Relaxed structures from a DFT study of EtCOOH adsorbed on α-cristobalite SiO2(101) with 4.9 single silanols per nm²

They can include metastable forms and reference structures, such as a clean host or a free molecule. Learned potentials proposed many of the starting structures, and made any amorphous part.

A slab (C3H22O66Si32), relaxed in r2SCAN+rVV10 with the first 40 atoms held:
123
Lattice="12.8567 0 0 -2.0524 12.6918 0 0 0 29" pbc="T T F"
H 7.08 2.814 5
H 3.353 5.987 5
H -0.375 9.16 5
H 8.755 12.333 5
H 1.73 0.184 5.474
H 10.859 3.357 5.474
H 7.132 6.53 5.474
H 3.405 9.703 5.474
O 5.86 1.102 6.332
O 2.133 4.275 6.332
O 11.262 7.448 6.332
O 7.535 10.621 6.332
Si 6.589 2.542 6.355
Si 2.862 5.715 6.355
Si -0.866 8.888 6.355
Si 8.264 12.061 6.355
Si 2.254 0.294 6.843
O 9.267 0.518 6.773
Si 11.383 3.467 6.843
O 5.539 3.691 6.773
Si 7.656 6.64 6.843
O 1.812 6.864 6.773
Si 3.929 9.813 6.843
O 10.941 10.037 6.773
O 0 2.816 6.898
O 9.129 5.989 6.898
O 5.402 9.162 6.898
O 1.675 12.335 6.898
Si 5.232 0.017 7.345
O 2.383 1.84 7.29
Si 1.505 3.19 7.345
O 11.512 5.013 7.29
Si 10.634 6.363 7.345
O 7.785 8.186 7.29
Si 6.907 9.536 7.345
O 4.058 11.358 7.29
O 7.806 2.577 7.414
O 4.078 5.75 7.414
O 0.351 8.923 7.414
O 9.48 12.096 7.414
Si 9.1 1.718 7.85
O 10.407 2.668 7.866
Si 5.379 4.892 7.854
O 6.68 5.85 7.862
Si 1.65 8.062 7.851
O 2.951 9.02 7.865
Si 10.781 11.24 7.854
O -0.772 12.193 7.864
O 5.232 0.66 8.825
O 1.553 3.825 8.825
O 10.654 6.999 8.828
O 6.942 10.177 8.824
O 8.846 1.145 9.338
O 1.451 7.471 9.342
O 5.203 4.328 9.356
O 10.607 10.683 9.365
O 0.044 2.176 10.19
O 5.471 8.511 10.218
Si 4.585 0.438 10.282
Si 0.871 3.57 10.261
O 9.213 5.327 10.251
Si 9.999 6.744 10.276
Si 6.262 9.924 10.258
O 1.759 11.701 10.283
O 3.567 1.632 10.639
O -0.141 4.791 10.572
O 8.989 7.958 10.623
O 5.243 11.129 10.59
Si 9.365 1.33 10.859
Si 5.668 4.54 10.895
Si 1.928 7.675 10.876
Si 11.056 10.908 10.906
O 10.838 0.694 10.994
O 3.408 7.084 11.114
O 7.138 3.928 11.151
O 2.035 9.247 11.228
O -0.328 10.306 11.189
Si 12.351 1.156 11.325
O 9.501 2.889 11.257
O 5.796 6.11 11.27
O -1.707 12.469 11.307
O 5.771 0.446 11.38
O 2.001 3.558 11.412
Si 8.691 4.281 11.384
O 11.162 6.759 11.4
Si 4.949 7.477 11.36
O 7.415 9.932 11.396
Si 1.235 10.633 11.378
Si -0.375 5.884 11.744
Si 5.016 12.248 11.74
O 8.354 0.532 11.844
Si 3.355 2.752 11.807
O 4.602 3.782 11.834
O 0.888 6.894 11.837
Si 8.748 9.09 11.756
O 10 10.113 11.845
O 12.489 1.934 12.741
O 8.939 4.954 12.848
O 5.148 8.195 12.815
O 1.491 11.244 12.88
O -0.71 5.122 13.142
H 2.409 11.437 13.128
O 4.644 11.505 13.144
H -0.388 4.214 13.225
H 9.849 4.909 13.174
H 6.034 8.124 13.193
O 8.43 8.392 13.194
H 4.936 10.59 13.245
O 3.256 2.098 13.273
H 8.794 7.513 13.348
H 0.004 1.393 13.473
H 2.566 1.459 13.497
H 8.849 12.215 13.577
H 0.288 11.095 14.08
O 0.978 0.274 14.289
O -0.546 10.813 14.534
C -1.389 11.823 14.607
C 8.972 12.289 14.659
H 11.174 0.646 14.915
H 9.965 10.37 14.892
C 10.123 11.42 15.141
H 8.04 11.96 15.118
H 10.209 11.467 16.233

A slab (C3H22O66Si32), relaxed in r2SCAN+rVV10 with the first 40 atoms held:
123
Lattice="12.8567 0 0 -2.0524 12.6918 0 0 0 29" pbc="T T F"
H 7.08 2.814 5
H 3.353 5.987 5
H -0.375 9.16 5
H 8.755 12.333 5
H 1.73 0.184 5.474
H 10.859 3.357 5.474
H 7.132 6.53 5.474
H 3.405 9.703 5.474
O 5.86 1.102 6.332
O 2.133 4.275 6.332
O 11.262 7.448 6.332
O 7.535 10.621 6.332
Si 6.589 2.542 6.355
Si 2.862 5.715 6.355
Si -0.866 8.888 6.355
Si 8.264 12.061 6.355
Si 2.254 0.294 6.843
O 9.267 0.518 6.773
Si 11.383 3.467 6.843
O 5.539 3.691 6.773
Si 7.656 6.64 6.843
O 1.812 6.864 6.773
Si 3.929 9.813 6.843
O 10.941 10.037 6.773
O 0 2.816 6.898
O 9.129 5.989 6.898
O 5.402 9.162 6.898
O 1.675 12.335 6.898
Si 5.232 0.017 7.345
O 2.383 1.84 7.29
Si 1.505 3.19 7.345
O 11.512 5.013 7.29
Si 10.634 6.363 7.345
O 7.785 8.186 7.29
Si 6.907 9.536 7.345
O 4.058 11.358 7.29
O 7.806 2.577 7.414
O 4.078 5.75 7.414
O 0.351 8.923 7.414
O 9.48 12.096 7.414
Si 5.372 4.892 7.85
Si 9.107 1.721 7.854
O 10.41 2.674 7.865
O 6.679 5.841 7.865
Si 1.652 8.065 7.853
O 2.953 9.023 7.862
Si 10.779 11.235 7.851
O -0.776 12.193 7.865
O 5.267 0.657 8.824
O 1.505 3.834 8.825
O 10.682 6.998 8.824
O 6.928 10.172 8.828
O 5.12 4.318 9.338
O 10.58 10.643 9.341
O 8.933 1.163 9.365
O 1.476 7.5 9.355
O 9.176 5.348 10.19
O 1.745 11.684 10.22
Si 4.588 0.405 10.259
O 0.088 2.181 10.284
Si 0.859 3.611 10.283
Si 10.001 6.743 10.261
O 5.488 8.5 10.251
Si 6.274 9.917 10.276
O 3.569 1.61 10.592
O -0.161 4.804 10.64
O 8.989 7.963 10.572
O 5.264 11.131 10.624
Si 9.383 1.388 10.905
Si 5.64 4.503 10.859
Si 1.942 7.712 10.894
Si 11.059 10.847 10.875
O 7.112 3.866 10.994
O 3.413 7.099 11.149
O -0.318 10.255 11.112
O 10.856 0.786 11.188
O -1.691 12.419 11.227
O 9.477 2.95 11.305
Si 8.625 4.328 11.324
O 5.776 6.062 11.257
O 2.07 9.281 11.269
O 5.742 0.413 11.396
Si 12.418 1.113 11.377
O 2.046 3.62 11.379
O 11.132 6.732 11.411
Si 4.965 7.454 11.383
O 7.437 9.933 11.4
Si 1.223 10.648 11.36
Si 3.342 2.731 11.741
Si 8.756 9.056 11.744
O 8.328 0.594 11.845
O 4.63 3.705 11.844
Si -0.371 5.924 11.807
O 0.877 6.953 11.833
O 10.02 10.066 11.837
Si 5.023 12.263 11.756
O 8.764 5.105 12.741
O 5.211 8.127 12.848
O 1.421 11.363 12.816
O -0.182 1.722 12.88
H 0.736 1.914 13.127
O 2.968 1.989 13.145
O 8.421 8.293 13.141
H 8.742 7.385 13.225
H 6.121 8.082 13.174
H 2.307 11.291 13.194
O 4.706 11.565 13.195
H 3.265 1.078 13.251
O -0.472 5.271 13.274
H 5.07 10.687 13.348
H 9.135 4.563 13.473
H 11.698 4.629 13.495
H 7.169 2.733 13.599
H 11.468 1.566 14.078
O 10.107 3.437 14.288
O 10.634 1.282 14.529
C 9.792 2.294 14.604
C 7.301 2.78 14.682
H 8.278 0.847 14.863
H 7.462 3.821 14.961
C 8.446 1.89 15.135
H 6.368 2.45 15.14
H 8.54 1.909 16.228

A slab (C3H22O66Si32), relaxed in r2SCAN+rVV10 with the first 40 atoms held:
123
Lattice="12.8567 0 0 -2.0524 12.6918 0 0 0 29" pbc="T T F"
H 7.08 2.814 5
H 3.353 5.987 5
H -0.375 9.16 5
H 8.755 12.333 5
H 1.73 0.184 5.474
H 10.859 3.357 5.474
H 7.132 6.53 5.474
H 3.405 9.703 5.474
O 5.86 1.102 6.332
O 2.133 4.275 6.332
O 11.262 7.448 6.332
O 7.535 10.621 6.332
Si 6.589 2.542 6.355
Si 2.862 5.715 6.355
Si -0.866 8.888 6.355
Si 8.264 12.061 6.355
Si 2.254 0.294 6.843
O 9.267 0.518 6.773
Si 11.383 3.467 6.843
O 5.539 3.691 6.773
Si 7.656 6.64 6.843
O 1.812 6.864 6.773
Si 3.929 9.813 6.843
O 10.941 10.037 6.773
O 0 2.816 6.898
O 9.129 5.989 6.898
O 5.402 9.162 6.898
O 1.675 12.335 6.898
Si 5.232 0.017 7.345
O 2.383 1.84 7.29
Si 1.505 3.19 7.345
O 11.512 5.013 7.29
Si 10.634 6.363 7.345
O 7.785 8.186 7.29
Si 6.907 9.536 7.345
O 4.058 11.358 7.29
O 7.806 2.577 7.414
O 4.078 5.75 7.414
O 0.351 8.923 7.414
O 9.48 12.096 7.414
Si 9.1 1.718 7.85
O 10.407 2.668 7.866
Si 5.379 4.892 7.853
O 6.68 5.85 7.862
Si 1.65 8.062 7.851
O 2.951 9.02 7.865
Si 10.781 11.24 7.855
O -0.773 12.193 7.864
O 5.232 0.661 8.824
O 1.553 3.825 8.825
O 10.655 7 8.828
O 6.942 10.176 8.824
O 8.848 1.145 9.338
O 1.451 7.469 9.341
O 5.204 4.327 9.355
O 10.609 10.684 9.366
O 0.047 2.175 10.191
O 5.473 8.511 10.22
Si 4.586 0.439 10.282
Si 0.873 3.569 10.261
O 9.215 5.328 10.251
Si 10.001 6.744 10.276
Si 6.263 9.924 10.26
O 1.762 11.701 10.282
O 3.567 1.631 10.64
O -0.14 4.79 10.572
O 8.992 7.958 10.624
O 5.244 11.129 10.592
Si 9.367 1.33 10.859
Si 5.67 4.539 10.894
Si 1.93 7.673 10.874
Si 11.059 10.908 10.907
O 10.84 0.694 10.996
O 7.14 3.926 11.149
O 3.41 7.083 11.113
O 2.037 9.246 11.225
O -0.325 10.308 11.191
Si 12.353 1.156 11.326
O 9.504 2.889 11.257
O 5.798 6.108 11.268
O -1.705 12.469 11.309
O 5.773 0.448 11.379
O 2.003 3.559 11.412
Si 8.692 4.281 11.383
O 11.164 6.76 11.4
Si 4.951 7.475 11.36
O 7.417 9.933 11.396
Si 1.239 10.633 11.377
Si -0.373 5.883 11.744
Si 5.017 12.251 11.74
O 8.357 0.533 11.844
Si 3.357 2.751 11.807
O 4.605 3.781 11.833
O 0.891 6.893 11.837
Si 8.75 9.091 11.756
O 10.003 10.113 11.846
O 12.491 1.933 12.743
O 8.938 4.954 12.848
O 5.151 8.189 12.817
O 1.502 11.242 12.878
O -0.708 5.121 13.141
H 2.422 11.431 13.122
O 4.641 11.51 13.145
H -0.388 4.212 13.224
H 9.848 4.909 13.174
H 6.037 8.117 13.194
O 8.432 8.392 13.194
O 3.257 2.099 13.274
H 8.796 7.514 13.348
H 4.943 10.601 13.255
H 0.014 1.396 13.473
H 2.572 1.454 13.498
H 8.86 12.29 13.652
H 0.31 11.097 14.082
O 1.001 0.279 14.288
O -0.52 10.819 14.545
C -1.362 11.83 14.617
C 9.007 12.328 14.732
H 9.979 10.389 14.884
H 11.23 0.674 15.018
C 10.154 11.429 15.163
H 8.08 11.999 15.201
H 10.263 11.437 16.254

A slab (C3H22O66Si32), relaxed in r2SCAN+rVV10 with the first 40 atoms held:
123
Lattice="12.8567 0 0 -2.0524 12.6918 0 0 0 29" pbc="T T F"
H 7.08 2.814 5
H 3.353 5.987 5
H -0.375 9.16 5
H 8.755 12.333 5
H 1.73 0.184 5.474
H 10.859 3.357 5.474
H 7.132 6.53 5.474
H 3.405 9.703 5.474
O 5.86 1.102 6.332
O 2.133 4.275 6.332
O 11.262 7.448 6.332
O 7.535 10.621 6.332
Si 6.589 2.542 6.355
Si 2.862 5.715 6.355
Si -0.866 8.888 6.355
Si 8.264 12.061 6.355
Si 2.254 0.294 6.843
O 9.267 0.518 6.773
Si 11.383 3.467 6.843
O 5.539 3.691 6.773
Si 7.656 6.64 6.843
O 1.812 6.864 6.773
Si 3.929 9.813 6.843
O 10.941 10.037 6.773
O 0 2.816 6.898
O 9.129 5.989 6.898
O 5.402 9.162 6.898
O 1.675 12.335 6.898
Si 5.232 0.017 7.345
O 2.383 1.84 7.29
Si 1.505 3.19 7.345
O 11.512 5.013 7.29
Si 10.634 6.363 7.345
O 7.785 8.186 7.29
Si 6.907 9.536 7.345
O 4.058 11.358 7.29
O 7.806 2.577 7.414
O 4.078 5.75 7.414
O 0.351 8.923 7.414
O 9.48 12.096 7.414
Si 1.646 8.063 7.85
Si 9.107 1.721 7.853
O 10.408 2.676 7.863
Si 5.377 4.891 7.854
O 6.679 5.848 7.863
O 2.954 9.014 7.866
Si 10.783 11.239 7.852
O -0.774 12.197 7.863
O 5.257 0.673 8.814
O 1.534 3.838 8.82
O 10.677 7.013 8.816
O 6.889 10.131 8.851
O 1.397 7.489 9.336
O 8.937 1.161 9.361
O 5.19 4.312 9.351
O 10.615 10.67 9.355
O 0.074 2.18 10.234
O 9.178 5.378 10.213
Si 9.992 6.777 10.249
O 1.812 11.664 10.238
Si 4.598 0.417 10.257
Si 0.862 3.595 10.259
Si 6.282 9.954 10.338
O 5.467 8.563 10.448
O 3.545 1.597 10.589
O -0.16 4.797 10.593
O 8.993 8.003 10.565
O 5.313 11.201 10.677
Si 9.413 1.405 10.892
Si 5.658 4.522 10.889
Si 1.923 7.664 10.857
Si -1.745 10.893 10.883
O 3.38 6.995 10.987
O 7.139 3.925 11.13
O -0.272 10.291 11.133
O 10.875 0.778 11.166
O 9.543 2.977 11.242
O 2.082 9.225 11.247
O 5.759 6.082 11.28
O -1.649 12.46 11.254
O 5.761 0.487 11.373
Si 12.428 1.143 11.379
O 2.02 3.605 11.389
Si 8.678 4.336 11.356
O 11.141 6.777 11.386
Si 4.871 7.426 11.444
O 7.492 9.976 11.417
Si 1.287 10.623 11.373
Si 3.335 2.727 11.734
Si -0.395 5.915 11.744
Si 8.813 9.1 11.743
O 4.617 3.706 11.826
O 0.877 6.906 11.836
O 10.068 10.115 11.841
Si 5.035 12.351 11.79
O 8.354 0.665 11.861
O -0.182 1.821 12.845
O 8.894 5.043 12.814
O 1.531 11.299 12.836
O 4.829 7.893 12.982
H 0.738 1.805 13.149
H 9.802 5.026 13.148
O 2.974 2.004 13.152
O -0.754 5.184 13.156
H 8.644 7.386 13.173
O 8.63 8.35 13.172
H 2.443 11.275 13.162
O 4.655 11.728 13.232
H 3.37 1.142 13.32
H -0.392 4.303 13.302
H 5.362 8.604 13.372
H 8.085 11.654 13.432
H 5.293 11.14 13.681
O 6.176 9.837 14.395
C 8.108 11.904 14.493
H 7.196 12.457 14.723
H 8.956 12.567 14.66
C 7.131 9.675 15.141
H 9.163 10.115 15.145
C 8.236 10.657 15.35
H 6.524 7.98 15.648
O 7.261 8.569 15.869
H 8.262 10.892 16.419
